Crystal record: Li2RuBr6 (R-3)

Li2RuBr6 was derived from Ag2RuBr6 (R-3; itself a constructed crystal) by replacing Ag by Li.

VASP relaxed the cell in r2SCAN+rVV10, with PBE PAW potentials (Li_sv, Br, Ru_pv), a 520 eV cutoff, Gaussian smearing of 0.1 eV. A copy was also relaxed with rev-vdW-DF2 (VASP) and optPBE-vdW (VASP).

Computing times, on virtual CPUs of a shared Intel Xeon server
Method | k-points | One run
r2SCAN+rVV10 (VASP) | 5×5×5 | not given
rev-vdW-DF2 (VASP) | 5×5×5 | not given
optPBE-vdW (VASP) | 5×5×5 | not given
revTPSS (VASP) | 5×5×5 | not given
HSE06 (VASP) | 3×3×3 | not given
PBEsol+DMFT (w2dynamics) | 6×6×6 | 6.6 min on 8 CPUs
One run is the wall time to compute the 9-atom cell from scratch, at fixed geometry with those k-points, plus any analysis of its bands, orbitals and charges, which differs between methods. DMFT's k-points and times are for primitive cells, which can have fewer atoms, and one run covers its bands and all the iterations of its loop.

r2SCAN+rVV10 often misses the gap of magnetic compounds like this one. The formation energy's elemental references include the Br2 molecule. optPBE-vdW is a nonlocal van der Waals functional whose exchange was fitted to molecular dimers. The spins were started parallel, and another order may lie lower.

data_Li2RuBr6
_symmetry_space_group_name_H-M 'R-3'
_symmetry_Int_Tables_number 148
_cell_length_a 6.495
_cell_length_b 6.495
_cell_length_c 17.98
_cell_angle_alpha 90
_cell_angle_beta 90
_cell_angle_gamma 120
loop_
_atom_site_label
_atom_site_fract_x
_atom_site_fract_y
_atom_site_fract_z
Br1 0.0057 0.3151 0.0807
Ru1 0 0 0
Li1 0 0 0.3305

Li has 6 Br at 2.66 to 2.67 Å; Ru has 6 Br at 2.49 Å.

Method | Formation energy (eV/atom) | Spin moment per atom (μB) | Volume per atom (Å³) | Highest TO phonon at Γ (cm⁻¹)
r2SCAN+rVV10 | −1.184 | 0.22 | 24.33 | n/a
rev-vdW-DF2 | −1.078 | 0.22 | 24.32 | 280
optPBE-vdW | −1.122 | 0.22 | 25.70 | n/a

It has no band gap in r2SCAN+rVV10. Dynamical mean-field theory (PBEsol+DMFT in w2dynamics; U = 4.8 eV and J = 0.62 eV on Ru d; a static U of 3 eV on Br p) describes the paramagnet at 600 K. Such results depend on U and J, and some true Mott insulators stay metals. The paramagnet is a bad metal, in which d electrons of Ru scatter too strongly to form quasiparticles, so it has no mass enhancement. It has unscreened d moments of up to 1.7 μB.

At 0 K, rev-vdW-DF2 finds no imaginary vibration at the zone centre.